Relaxed surfaces of Ta4MoC4 (I4/m)

Miller indices refer to the conventional cell with roughly a = 7.0 Å, c = 4.5 Å. A slab's termination, or an adsorbate's site, needn't be the most stable one. Unless it was free, the lattice is the bulk crystal's, which may come from another functional.

A (310) slab (16 C, 4 Mo and 16 Ta atoms), relaxed in RPBE:
36
Lattice="4.4803 0 0 2.2402 11.0569 0 0 0 21.6562" pbc="T T F"
C 4.48 0.062 7.395
C 4.48 4.342 7.395
C 2.24 6.627 7.428
C 4.48 8.86 7.407
Ta 2.24 4.502 7.603
Ta 4.48 6.677 7.622
Ta 4.48 10.94 7.649
Mo 4.48 2.191 7.718
Ta 2.24 8.854 7.667
C 4.48 2.189 9.712
Ta 4.48 4.412 9.667
C 2.24 4.455 9.697
C 4.48 6.631 9.696
C 4.48 11.049 9.729
Ta 2.24 2.242 9.76
Ta 2.24 6.62 9.795
Mo 4.48 8.835 9.753
Ta 2.24 11.04 9.752
C 4.48 0.023 11.944
C 2.24 2.219 11.927
Ta 4.48 2.228 11.904
Mo 2.24 4.433 11.904
Ta 4.48 6.649 11.861
Ta 4.48 11.026 11.896
C 2.24 6.637 11.96
C 4.48 8.813 11.959
Ta 2.24 8.856 11.989
Mo 4.48 0.02 13.938
Ta 2.24 2.328 14.007
Ta 4.48 4.415 13.989
Ta 2.24 6.591 14.034
Ta 4.48 8.767 14.054
C 2.24 4.408 14.249
C 4.48 6.641 14.228
C 4.48 2.149 14.261
C 2.24 8.926 14.261

A (310) slab with H added as an adsorbate (32 C, 1 H, 8 Mo and 32 Ta atoms), relaxed in RPBE with the first 36 atoms held:
73
Lattice="8.9606 0 0 2.2402 11.0569 0 0 0 21.6562" pbc="T T F"
C 4.48 0.062 6.145
C 8.961 0.062 6.145
C 4.48 4.342 6.145
C 8.961 4.342 6.145
C 2.24 6.627 6.178
C 6.72 6.627 6.178
C 4.48 8.86 6.157
C 8.961 8.86 6.157
Ta 2.24 4.502 6.353
Ta 6.72 4.502 6.353
Ta 4.48 6.677 6.372
Ta 8.961 6.677 6.372
Ta 2.24 8.854 6.417
Ta 6.72 8.854 6.417
Ta 4.48 10.94 6.399
Ta 8.961 10.94 6.399
Mo 4.48 2.191 6.468
Mo 8.961 2.191 6.468
Ta 4.48 4.412 8.417
Ta 8.961 4.412 8.417
C 2.24 4.455 8.447
C 6.72 4.455 8.447
C 4.48 6.631 8.446
C 8.961 6.631 8.446
Ta 2.24 2.242 8.51
C 4.48 2.189 8.462
Ta 6.72 2.242 8.51
C 8.961 2.189 8.462
Ta 2.24 6.62 8.545
Ta 6.72 6.62 8.545
Mo 4.48 8.835 8.503
Mo 8.961 8.835 8.503
Ta 2.24 11.04 8.502
C 4.48 11.049 8.479
Ta 6.72 11.04 8.502
C 8.961 11.049 8.479
Ta 4.481 6.65 10.61
Ta 8.962 6.654 10.612
Ta 4.481 11.031 10.633
Ta 8.962 11.027 10.638
C 4.481 0.027 10.697
C 8.963 0.028 10.697
C 2.241 2.221 10.679
Ta 4.483 2.233 10.654
C 6.721 2.216 10.682
Ta 8.959 2.234 10.654
Mo 2.236 4.434 10.656
Mo 6.715 4.432 10.656
C 2.24 6.64 10.711
C 6.722 6.639 10.711
C 4.481 8.815 10.71
C 8.961 8.818 10.711
Ta 2.239 8.859 10.745
Ta 6.724 8.858 10.742
Mo 0.055 0.023 12.7
Mo 4.437 0.019 12.698
Ta 4.481 4.413 12.741
Ta 8.962 4.411 12.739
Ta 2.241 2.337 12.759
Ta 6.72 2.326 12.763
Ta 2.243 6.597 12.785
Ta 6.719 6.599 12.784
Ta 4.481 8.769 12.804
Ta 8.963 8.777 12.809
H 2.217 0 12.869
C 4.484 2.163 13.014
C 8.957 2.166 13.013
C 2.24 4.42 13.002
C 6.722 4.409 12.998
C 4.482 6.635 12.979
C 8.961 6.647 12.974
C 2.239 8.914 13.011
C 6.727 8.916 13.01

A (310) slab with H added as an adsorbate (32 C, 1 H, 8 Mo and 32 Ta atoms), relaxed in RPBE with the first 36 atoms held:
73
Lattice="8.9606 0 0 2.2402 11.0569 0 0 0 21.6562" pbc="T T F"
C 4.48 0.062 6.145
C 8.961 0.062 6.145
C 4.48 4.342 6.145
C 8.961 4.342 6.145
C 2.24 6.627 6.178
C 6.72 6.627 6.178
C 4.48 8.86 6.157
C 8.961 8.86 6.157
Ta 2.24 4.502 6.353
Ta 6.72 4.502 6.353
Ta 4.48 6.677 6.372
Ta 8.961 6.677 6.372
Ta 2.24 8.854 6.417
Ta 6.72 8.854 6.417
Ta 4.48 10.94 6.399
Ta 8.961 10.94 6.399
Mo 4.48 2.191 6.468
Mo 8.961 2.191 6.468
Ta 4.48 4.412 8.417
Ta 8.961 4.412 8.417
C 2.24 4.455 8.447
C 6.72 4.455 8.447
C 4.48 6.631 8.446
C 8.961 6.631 8.446
Ta 2.24 2.242 8.51
C 4.48 2.189 8.462
Ta 6.72 2.242 8.51
C 8.961 2.189 8.462
Ta 2.24 6.62 8.545
Ta 6.72 6.62 8.545
Mo 4.48 8.835 8.503
Mo 8.961 8.835 8.503
Ta 2.24 11.04 8.502
C 4.48 11.049 8.479
Ta 6.72 11.04 8.502
C 8.961 11.049 8.479
Mo 2.194 4.436 10.632
Mo 6.763 4.436 10.631
Ta 8.96 6.632 10.614
Ta 4.482 6.657 10.609
Ta 4.48 11.026 10.649
Ta 8.962 11.027 10.648
C 4.481 0.026 10.688
C 8.961 0.026 10.695
C 2.242 2.225 10.677
Ta 4.481 2.212 10.65
C 6.718 2.226 10.676
Ta 8.961 2.238 10.652
C 2.242 6.633 10.71
C 6.719 6.636 10.71
C 4.48 8.814 10.701
C 8.961 8.811 10.705
Ta 2.24 8.853 10.737
Ta 6.721 8.858 10.742
Mo 4.485 0.02 12.685
Mo 8.956 0.024 12.686
Ta 8.961 4.423 12.746
Ta 2.242 2.337 12.756
Ta 6.717 2.339 12.756
Ta 2.245 6.591 12.789
Ta 6.718 6.592 12.791
Ta 4.48 8.77 12.797
Ta 8.962 8.761 12.799
C 4.481 2.145 13.005
C 8.96 2.151 13.011
C 2.23 4.412 12.987
Ta 4.48 4.418 12.961
C 6.731 4.414 12.986
C 8.961 6.639 12.987
C 4.481 6.651 12.972
C 2.243 8.924 13.005
C 6.719 8.921 13.01
H 4.482 4.458 14.756
